Relaxed surfaces of Al2V3TaO13 (C2/m)

Miller indices refer to the conventional cell with roughly a = 11.8 Å, b = 3.6 Å, c = 20.9 Å, beta = 101.1°. A slab's termination, or an adsorbate's site, needn't be the most stable one. Unless it was free, the lattice is the bulk crystal's, which may come from another functional.

A (001) slab (4 Al, 26 O, 2 Ta and 6 V atoms), relaxed in r2SCAN:
38
Lattice="3.651 0 0 -1.8255 5.9175 0 0 0 34.9158" pbc="T T F"
O 1.825 3.679 7.392
V 1.825 3.647 8.952
O 1.825 1.781 9.155
O 0 4.106 9.285
O 1.825 5.665 9.345
V 1.825 0.153 9.743
O 1.825 0.274 11.345
O 1.825 3.514 11.26
V 1.825 3.621 12.872
O 0 4.102 13.097
Al 1.825 0.083 13.278
O 1.825 1.97 13.437
O 1.825 5.702 13.393
O 1.825 0.04 15.212
O 1.825 3.85 15.197
O 0 1.599 15.546
Al 1.825 5.603 15.466
Ta 1.825 2.131 15.822
O 1.825 5.505 17.293
O 1.825 2.266 17.623
Ta 1.825 5.64 19.094
O 1.825 0.254 19.369
Al 1.825 2.168 19.449
O 0 1.813 19.704
O 1.825 3.921 19.719
O 1.825 2.069 21.523
O 1.825 5.801 21.479
Al 0 1.771 21.637
O 0 3.669 21.819
V 1.825 4.15 22.044
O 0 1.579 23.571
O 1.825 4.258 23.656
V 0 1.701 25.172
O 1.825 2.106 25.57
O 0 3.665 25.631
O 0 0.072 25.761
V 1.825 4.124 25.964
O 1.825 4.092 27.524

A (20-1) slab (8 Al, 52 O, 4 Ta and 12 V atoms), relaxed in r2SCAN:
76
Lattice="3.651 0 0 1.8255 20.2823 0 0 0 27.0101" pbc="T T F"
O 3.651 11.941 7.784
O 3.651 1.82 7.868
O 1.825 14.006 8.201
Ta 1.825 11.772 8.443
O 1.825 19.038 8.415
O 3.651 4.37 8.521
O 3.651 7.799 8.559
O 1.825 9.968 8.644
Al 1.825 8.187 9.004
V 3.651 2.777 9.107
Al 3.651 6.063 9.094
O 1.825 16.408 9.248
O 1.825 6.225 9.273
O 1.825 2.529 9.663
V 1.825 14.713 9.677
V 1.825 18.133 9.687
O 1.825 12.455 10.154
O 3.651 14.694 10.185
O 3.651 18.246 10.151
O 1.825 8.271 10.8
O 3.651 6.116 10.934
O 3.651 2.333 11.193
V 1.825 5.932 11.384
O 1.825 0.409 11.517
V 1.825 2 11.482
O 1.825 4.368 11.67
O 1.825 18.57 11.65
O 1.825 14.523 11.803
Al 1.825 12.501 11.984
V 3.651 18.273 12.136
O 1.825 10.709 12.17
Al 3.651 14.733 12.165
O 3.651 12.799 12.284
O 3.651 16.645 12.334
Ta 1.825 8.938 12.506
O 1.825 6.696 12.954
O 3.651 8.726 13.086
O 1.825 2.383 13.33
O 3.651 18.981 13.68
O 1.825 12.637 13.924
O 3.651 14.668 14.056
Ta 3.651 12.426 14.504
O 1.825 4.719 14.676
O 1.825 8.565 14.726
Al 1.825 6.631 14.846
O 3.651 10.655 14.84
V 1.825 3.09 14.875
Al 3.651 8.863 15.026
O 3.651 6.841 15.207
O 3.651 16.996 15.34
O 3.651 2.793 15.36
O 1.825 0.673 15.493
V 3.651 19.364 15.528
V 3.651 15.432 15.626
O 1.825 19.03 15.817
O 1.825 15.248 16.076
O 3.651 13.093 16.21
O 1.825 6.67 16.825
O 1.825 3.118 16.859
O 3.651 8.909 16.856
V 3.651 3.231 17.323
V 3.651 6.651 17.333
O 3.651 18.835 17.347
O 3.651 15.139 17.737
O 3.651 4.956 17.762
Al 1.825 15.3 17.916
V 1.825 18.586 17.903
Al 3.651 13.176 18.006
O 3.651 11.396 18.366
O 1.825 13.565 18.452
O 1.825 16.994 18.489
O 3.651 2.326 18.595
Ta 3.651 9.592 18.567
O 3.651 7.358 18.809
O 1.825 19.544 19.142
O 1.825 9.423 19.226

A (110) slab (12 Al, 78 O, 6 Ta and 18 V atoms), relaxed in r2SCAN:
114
Lattice="6.1927 0 0 -2.3092 20.2329 0 0 0 24.7082" pbc="T T F"
O 1.241 18.699 6.934
O 2.859 1.988 7.323
O 1.832 5.975 7.427
O 3.728 12.05 7.466
O 3.82 4.397 7.921
O 3.578 7.985 7.865
O -0.562 10.347 8.006
Al 3.585 6.142 8.104
O 1.027 16.197 8.061
O -0.962 18.2 8.135
O 5.415 6.442 8.205
Al -0.83 12.161 8.173
O -0.814 14.178 8.151
O 0.911 12.579 8.315
V 0.844 17.969 8.256
V 3.576 2.82 8.461
Ta -0.828 8.591 8.469
V 0.862 5.846 8.776
V 0.848 14.59 8.768
O 5.154 2.154 8.9
O 0.91 8.035 8.936
O 0.698 4.191 8.951
Ta 2.638 11.971 8.951
O 2.615 14.177 9.012
O 2.632 18.263 9.042
O 0.997 0.688 9.213
O 2.468 10.178 9.226
V 0.59 2.182 9.54
Al 2.572 8.407 9.48
V -2.01 17.936 9.52
O 2.722 6.365 9.69
Al 4.288 14.485 9.664
O 4.268 16.296 9.68
O 4.554 12.507 9.795
O 2.53 2.656 9.953
O 4.517 8.664 10.106
O 0.416 18.564 10.106
O 0.329 14.751 10.318
O 0.583 6.139 10.884
O 2.467 12.309 10.989
O 0.465 2.356 11.278
O -1.888 18.602 11.254
O 2.385 8.27 11.376
Al 2.402 6.31 11.523
O 4.23 14.415 11.519
O 2.354 0.366 11.713
Al 4.289 12.44 11.666
V 0.033 19.006 11.696
V 2.452 2.815 11.82
O 2.48 4.448 11.869
O 4.198 6.568 11.969
O 4.421 10.667 11.951
Ta 4.295 8.876 12.091
O -0.202 12.773 12.137
O 0.043 16.59 12.073
O 4.013 2.385 12.251
V -0.063 15.01 12.34
V -0.359 6.049 12.369
O 1.758 18.674 12.457
O -0.465 4.47 12.635
O -0.219 8.286 12.571
Ta 1.476 12.183 12.617
O 1.573 14.492 12.739
O 1.35 10.392 12.757
O 3.291 16.611 12.839
V 3.319 18.245 12.888
O 5.727 0.461 12.996
V 5.738 2.053 13.012
Al 1.482 8.619 13.042
O 1.541 6.644 13.189
Al 3.369 14.75 13.185
O 3.387 12.789 13.332
O -0.886 18.703 13.43
O 1.467 2.457 13.454
O 3.304 8.751 13.719
O -1.004 14.92 13.824
O 5.442 6.309 14.391
O 5.355 2.496 14.602
O 1.254 12.396 14.602
O 3.241 18.403 14.755
O 1.218 8.552 14.914
O 1.503 4.763 15.028
Al 1.484 6.575 15.044
O 3.049 14.694 15.018
V 1.588 3.123 15.188
Al 3.199 12.652 15.228
V -1.012 18.877 15.168
O 0.89 0.138 15.495
O 3.303 10.882 15.482
O 3.139 2.796 15.666
O 3.156 6.883 15.697
Ta 3.133 9.088 15.757
O -1.331 13.025 15.772
O -1.12 16.869 15.757
O 0.617 18.905 15.808
V 4.923 6.469 15.94
V -1.283 15.213 15.932
Ta 0.406 12.468 16.239
V 2.195 18.239 16.247
O 4.86 8.48 16.394
V 4.927 3.09 16.452
Al 0.408 8.898 16.535
O 0.356 14.617 16.503
O 0.54 2.859 16.573
O 4.744 4.863 16.648
O 0.393 6.881 16.557
Al 2.186 14.917 16.604
O 0.141 10.713 16.702
O 2.193 13.074 16.843
O 1.951 16.662 16.787
O 2.043 9.009 17.242
O 3.939 15.084 17.282
O 2.912 19.071 17.385
O 4.53 2.36 17.774
